Relaxed surfaces of Zn2GeO4 (R-3)

Miller indices refer to the conventional cell with roughly a = 14.3 Å, c = 9.5 Å. A slab's termination, or an adsorbate's site, needn't be the most stable one. Unless it was free, the lattice is the bulk crystal's, which may come from another functional.

A (21-31) slab (18 Ge, 72 O and 36 Zn atoms), relaxed in r2SCAN:
126
Lattice="8.8168 0 0 0.7261 15.1033 0 0 0 26.2584" pbc="T T F"
O 0.991 4.17 7.333
O 9.399 12.441 7.31
O 3.86 4.591 7.471
O 7.277 9.053 7.471
Zn 8.395 10.594 7.616
O 7.51 14.62 7.568
Zn 2.37 12.819 7.708
O 3.801 13.98 7.665
Zn 0.638 2.501 7.896
O 6.989 4.65 7.948
Zn 5.367 5.545 7.893
O 1.232 9.487 8.056
Ge 2.344 4.754 8.25
Zn 0.644 7.665 8.309
Zn 6.071 0.974 8.408
Ge 8.261 13.317 8.391
O 1.367 0.928 8.544
O 2.071 6.458 8.703
O 5.187 7.29 8.706
Ge 2.942 0.141 8.821
O 7.367 11.862 8.791
O 4.291 1.302 8.949
Ge 6.611 8.321 8.896
O 7.606 2.126 9.005
O 2.6 11.662 9.279
Ge 7.181 3.848 9.442
O 7.963 7.28 9.388
Ge 1.861 10.113 9.577
O 2.429 3.725 9.738
Zn 3.516 7.258 9.754
O 8.972 13.995 9.901
Zn 8.837 0.704 9.976
Zn 4.073 2.844 10.215
O 6.266 9.431 10.224
O 3.083 9.076 10.285
O 5.671 3.922 10.378
O 8.399 4.455 10.547
Zn 7.517 10.886 10.461
O 3.495 14.589 10.459
O 0.498 10.1 10.698
Zn 3.097 12.734 10.806
Zn 8.357 6.337 11.021
Zn 1.173 3.546 11.211
Zn 4.624 9.809 11.199
O 3.686 6.227 11.421
O 0.624 1.691 11.493
O 4.527 11.707 11.638
Zn 5.363 5.275 11.754
Zn 8.799 13.39 11.801
O 7.306 12.182 11.875
O 1.053 7.121 11.958
Zn 3.36 0.24 12.146
O 3.96 2.099 12.089
O 6.729 6.625 12.066
O 1.68 12.518 12.114
Zn 0.703 8.996 12.303
Ge 2.39 6.17 12.609
Ge 5.751 12.426 12.656
O 1.806 4.524 12.777
O 4.949 8.805 12.834
O 5.485 14.149 12.881
O 8.594 14.96 12.98
Ge 0.405 0.979 13.098
Ge 6.441 7.956 13.16
O 7.795 9.078 13.278
O 1.897 0.131 13.425
O 2.087 9.89 13.377
O 5.04 4.412 13.481
Ge 4.456 2.765 13.649
Ge 1.821 11.613 13.602
Zn 6.869 15.042 13.956
Zn 3.486 8.696 14.112
O 5.892 11.521 14.145
O 0.117 2.311 14.192
O 2.886 6.837 14.17
O 5.793 1.815 14.3
O 9.083 11.856 14.383
Zn 1.483 3.66 14.504
Zn 7.59 10.648 14.457
O 3.045 12.332 14.62
O 3.16 2.708 14.837
O 6.222 7.245 14.765
Zn 5.673 5.389 15.047
Zn 2.948 14.23 15.059
Zn 7.306 2.598 15.238
Zn 4.475 11.305 15.452
O 7.074 13.939 15.56
O 7.264 4.481 15.711
O 4.077 9.45 15.799
Zn 8.872 13.153 15.798
O 1.175 5.014 15.881
Zn 2.773 6.092 16.043
O 1.306 14.607 16.035
O 4.489 14.963 15.973
Zn 6.826 8.231 16.283
O 7.417 10.044 16.358
Zn 3.33 1.678 16.505
O 4.417 5.211 16.52
Ge 5.711 13.926 16.681
Ge 8.482 5.087 16.816
O 7.7 1.655 16.87
O 4.972 12.377 16.979
O 8.057 6.81 17.254
O 2.555 7.634 17.309
Ge 0.235 0.614 17.362
Ge 3.904 8.794 17.438
O 9.022 12.176 17.468
O 1.659 1.645 17.553
O 4.775 2.477 17.555
O 5.479 8.008 17.715
Zn 6.202 1.27 17.949
Zn 0.775 7.961 17.851
Ge 8.128 10.721 17.867
Ge 4.502 4.181 18.008
O 6.34 14.552 18.203
O 8.674 4.286 18.311
Zn 1.479 3.39 18.365
Zn 6.208 6.434 18.362
O 3.771 10.058 18.593
Zn 5.202 11.22 18.55
Zn 7.994 13.445 18.643
O 8.879 9.419 18.691
O 2.986 4.345 18.788
O 9.112 14.986 18.788
O 5.855 4.765 18.925
O 6.99 11.598 18.949

A (11-20) slab (12 Ge, 48 O and 24 Zn atoms), relaxed in r2SCAN:
84
Lattice="8.8168 0 0 3.423 8.8782 0 0 0 28.3455" pbc="T T F"
O 9.33 5.519 7.054
O 3.996 6.311 7.22
O 1.647 0.127 7.289
Zn 2.327 5.664 7.389
Ge 4.353 7.701 8.163
Zn 1.989 1.48 8.457
Ge 8.896 5.807 8.716
O 8.578 7.516 9.095
O 11.848 8.326 9.217
O 7.538 4.847 9.32
O 6.279 1.769 9.398
O 10.5 5.457 9.376
Zn 10.008 8.724 9.418
Zn 7.752 2.966 9.488
O 3.512 1.262 9.605
O 9.608 2.412 9.575
O 5.414 7.225 9.55
O 4.384 4.003 9.679
Zn 5.694 5.351 9.938
Zn 7.004 8.215 9.981
Ge 4.755 2.389 10.121
Zn 2.221 5.082 11.139
Zn 3.49 7.989 11.087
Ge 0.995 2.193 11.324
O 8.157 2.761 11.714
O 10.315 8.577 11.658
O 1.213 0.533 11.833
O 5.036 2.191 11.856
O 6.15 5.279 11.901
O 3.552 6.276 11.949
O 7.505 8.099 11.867
O 2.181 3.288 11.958
O 9.319 5.837 11.98
Zn 6.769 1.549 12.427
Zn 7.884 4.612 12.403
Ge 9.076 7.511 12.385
Ge 4.877 5.765 12.993
Zn 6.082 8.7 13.027
Zn 3.697 2.808 13.125
O 4.338 4.426 13.985
O 5.363 7.149 13.978
O 9.092 7.607 14.145
O 3.148 1.272 14.2
O 6.877 1.729 14.367
O 7.902 4.452 14.36
Zn 8.543 6.07 15.221
Zn 6.158 0.178 15.318
Ge 7.363 3.114 15.352
Zn 4.356 4.266 15.943
Zn 5.471 7.33 15.919
Ge 3.164 1.367 15.961
O 8.688 2.602 16.397
O 2.921 3.041 16.365
O 6.09 3.599 16.444
O 10.059 5.59 16.388
O 4.734 0.779 16.478
O 7.204 6.687 16.49
O 11.027 8.345 16.512
O 4.083 6.117 16.631
O 1.925 0.301 16.687
Ge 11.245 6.685 17.022
Zn 10.019 3.797 17.206
Zn 8.749 0.889 17.259
Ge 7.485 6.489 18.225
Zn 5.236 0.663 18.364
Zn 6.546 3.528 18.408
O 7.856 4.875 18.667
O 8.728 7.616 18.741
O 6.826 1.653 18.795
O 2.631 6.466 18.771
Zn 2.232 0.154 18.927
Zn 4.488 5.912 18.858
O 5.961 7.109 18.948
O 1.74 3.421 18.969
O 4.701 4.031 19.026
O 0.391 0.552 19.129
O 3.662 1.362 19.251
Ge 3.344 3.072 19.63
Zn 10.251 7.398 19.888
Ge 7.887 1.177 20.182
Zn 9.913 3.214 20.956
O 8.243 2.567 21.125
O 10.593 8.752 21.056
O 2.91 3.359 21.292

A (3-1-21) slab (18 Ge, 72 O and 36 Zn atoms), relaxed in r2SCAN:
126
Lattice="8.8168 0 0 -0.7261 15.1033 0 0 0 26.3843" pbc="T T F"
O 1.059 0.379 6.944
O 7.421 5.374 7.195
O 4.277 11.787 7.184
O 4.383 5.723 7.376
Zn 3.003 13.165 7.475
Zn 0.8 2.069 7.57
Zn 5.717 13.157 7.779
Zn 3.587 4.16 8.035
Ge 5.925 5.304 8.043
O 4.339 14.466 7.972
O 1.882 3.544 8.191
O 7.531 13.404 8.189
Zn 8.371 6.553 8.264
O 5.008 9.089 8.296
Ge 0.141 14.437 8.301
O -0.138 8.345 8.422
O 1.415 13.211 8.38
Ge 4.477 10.662 8.571
O 5.398 3.689 8.651
O 8.374 2.831 8.834
O 5.649 11.779 9.391
O 3.611 1.202 9.528
Zn 7.534 12 9.548
Ge 4.86 0.055 9.608
Zn 6.602 2.625 9.615
Ge 0.774 3.866 9.576
O 6.285 6.255 9.562
O 3.132 10.728 9.722
O 0.118 10.843 9.707
O 0.781 0.183 9.848
O 0.475 5.56 9.763
Zn 5.54 8.028 9.771
Ge -0.226 9.133 9.932
Zn 1.693 11.956 9.892
O 6.427 0.738 10.012
Zn 2.178 1.322 10.748
O 6.995 9.056 10.688
O 3.89 13.815 10.771
Zn 7.983 0.052 10.91
O 1.463 3.119 11.008
O 1.022 8.565 11.054
Zn 2.818 9.355 11.107
O 4.155 7.955 11.243
Zn 5.236 12.518 11.185
O 7.16 3.573 11.291
Zn 6.604 5.465 11.297
Zn 0.799 6.669 11.361
O 7.197 13.161 11.353
O 1.161 12.826 11.522
O 2.348 5.889 12.196
O 7.955 6.405 12.349
Zn 2.616 13.827 12.298
Zn 6.576 9.789 12.426
Ge -0.311 12.533 12.422
O 2.814 0.556 12.482
Ge 3.841 6.775 12.511
O 5.147 11.128 12.466
O 8.122 1.105 12.562
O 5.117 5.577 12.592
Zn 1.865 4.097 12.708
Ge 7.709 2.823 12.764
O 2.517 10.328 12.796
O 8.196 10.873 12.818
O 3.318 3.123 13.567
O 0.18 3.668 13.588
Ge 3.805 11.173 13.62
Zn 0.832 9.899 13.677
O 6.397 8.419 13.792
O 3.391 12.891 13.822
O 6.367 2.868 13.919
Ge 7.673 7.222 13.873
O -0.117 13.44 13.903
Ge 3.008 1.463 13.963
Zn 4.938 4.207 13.958
O 3.558 7.591 14.036
Zn 0.081 0.17 14.086
O 0.349 8.107 14.188
O 1.536 1.17 14.862
O 4.317 0.835 15.031
Zn 1.898 7.328 15.024
O 7.359 6.042 15.142
Zn 4.91 8.531 15.088
O 4.354 10.423 15.093
Zn 6.278 1.479 15.199
Zn -0.121 4.641 15.278
O 1.674 5.431 15.33
O 1.234 10.878 15.377
Zn 3.53 13.944 15.475
O 7.624 0.181 15.613
Zn 0.518 12.674 15.636
O 4.519 4.94 15.696
O 5.087 13.259 16.372
Zn 1.004 2.04 16.492
Ge 2.923 4.863 16.452
O 1.916 13.813 16.537
Zn 5.974 5.968 16.613
O 2.222 8.437 16.621
O 2.579 3.153 16.678
O 8.382 3.269 16.662
Zn 3.98 1.996 16.836
O 5.229 7.741 16.822
Ge 1.923 10.13 16.809
Zn 4.912 11.371 16.769
Ge 6.654 13.942 16.777
O 7.902 12.795 16.856
O 5.864 2.217 16.993
O 3.14 11.165 17.551
O 6.116 10.308 17.733
Ge 7.037 3.334 17.814
O 1.282 0.785 18.004
O 2.835 5.652 17.962
O 6.506 4.908 18.088
Zn 3.143 7.443 18.121
Ge 1.829 14.663 18.083
O 3.983 0.592 18.196
O 0.815 10.453 18.193
Ge 5.589 8.692 18.341
Zn 7.927 9.836 18.35
O 6.449 14.633 18.412
Zn 5.797 0.839 18.606
Zn 1.897 11.927 18.814
Zn 8.51 0.831 18.909
O 7.13 8.273 19.008
O 7.237 2.21 19.2
O 4.093 8.622 19.189
O 1.637 13.617 19.44

A (10-10) slab (18 Ge, 72 O and 36 Zn atoms), relaxed in r2SCAN:
126
Lattice="9.5152 0 0 0 14.2488 0 0 0 26.2133" pbc="T T F"
O 2.474 9.497 6.987
O 8.209 9.368 7.064
O 3.21 5.997 7.248
Zn 2.447 7.702 7.467
Zn 8.869 10.964 7.755
Ge 2.463 10.739 8.141
O 0.554 7.312 8.185
Zn 5.643 11.077 8.25
O 1.012 11.726 8.245
O 3.904 11.752 8.159
Ge 8.577 8.235 8.324
O 7.277 11.963 8.274
O 7.095 2.67 8.405
O 0.921 2.148 8.462
O 3.815 2.115 8.463
O 7.251 7.155 8.66
Zn 6.959 4.502 8.766
Ge 3.706 5.714 8.887
Zn 0.688 5.606 9.02
Zn 5.542 1.836 9.093
Zn 8.702 1.94 9.102
Zn 5.63 7.741 9.22
Ge 2.365 1.751 9.29
O 3.848 7.422 9.428
O 5.752 14.046 9.448
O 5.23 5.001 9.457
Ge 7.225 13.15 9.642
Zn 4.016 13.267 9.614
O 8.645 14.13 9.561
O 8.606 4.915 9.721
O 2.325 5 9.695
O 8.778 9.417 9.719
Zn 0.813 13.203 9.668
O 2.404 14.207 9.651
O 5.502 9.754 9.815
O 2.537 9.956 9.823
Zn 0.772 10.014 10.776
Zn 7.301 10.124 10.769
Ge 4.03 10.194 10.776
O 2.329 2.33 10.987
O 7.191 12.031 11.018
O 5.499 2.301 11.081
O 8.655 2.496 11.067
O 4.137 11.9 11.09
O 0.773 11.91 11.191
Zn 5.44 4.214 11.33
Ge 8.634 4.207 11.352
Zn 2.281 4.165 11.462
O 0.565 4.785 12.15
O 7.156 4.751 12.137
O 3.898 4.797 12.322
O 3.954 9.325 12.279
O 7.04 0.296 12.535
Zn 2.433 1.182 12.489
Zn 8.783 1.208 12.457
Ge 5.583 1.282 12.479
O 0.686 9.21 12.534
O 7.269 9.289 12.529
O 0.831 0.065 12.593
O 4.152 0.252 12.612
Ge 0.787 12.586 12.804
Zn 3.974 12.605 12.897
Zn 7.111 12.649 12.872
Zn 2.404 8.724 13.342
Zn 5.541 8.768 13.317
Ge 8.728 8.788 13.409
O 5.363 6.873 13.601
O 8.684 7.059 13.62
Ge 3.932 5.842 13.734
Zn 7.082 5.942 13.724
O 2.475 6.828 13.678
O 2.246 12.084 13.684
O 8.83 12.163 13.679
Zn 0.732 5.916 13.756
O 5.618 2.328 13.892
O 5.561 12.048 13.935
O 8.95 2.339 14.064
O 2.359 2.373 14.076
Zn 7.235 2.959 14.751
Ge 0.881 2.917 14.861
Zn 4.076 2.91 14.883
O 8.742 9.463 15.022
O 0.86 4.628 15.146
O 4.016 4.823 15.133
O 5.378 9.473 15.124
O 7.187 4.794 15.227
O 2.324 9.342 15.196
Zn 2.214 11.249 15.444
Ge 5.485 11.18 15.437
Zn 8.743 11.359 15.438
O 6.978 11.418 16.39
O 4.013 11.619 16.398
O 7.191 2.125 16.518
O 0.909 2.209 16.493
Zn 8.702 8.171 16.546
O 0.737 11.956 16.494
O 7.111 7.166 16.563
Zn 5.499 8.106 16.6
Ge 2.29 8.224 16.571
O 0.871 7.243 16.652
O 4.286 2.123 16.756
O 3.764 7.328 16.766
O 5.667 13.951 16.785
Ge 7.15 5.374 16.923
Zn 3.885 13.632 16.993
Zn 0.814 5.185 17.112
Zn 3.974 5.289 17.12
Zn 8.827 1.518 17.193
Ge 5.809 1.41 17.326
Zn 2.556 2.622 17.447
O 2.264 14.218 17.553
O 2.421 4.454 17.808
O 5.701 5.01 17.75
O 8.594 4.977 17.751
O 2.238 9.41 17.939
Ge 0.938 13.138 17.889
O 8.503 9.647 17.968
Zn 3.872 10.296 17.963
O 8.961 14.061 18.029
O 5.612 9.621 18.054
Ge 7.052 10.634 18.073
Zn 0.646 10.409 18.458
Zn 7.068 13.671 18.746
O 6.305 1.127 18.966
O 1.306 12.005 19.15
O 7.041 11.876 19.227
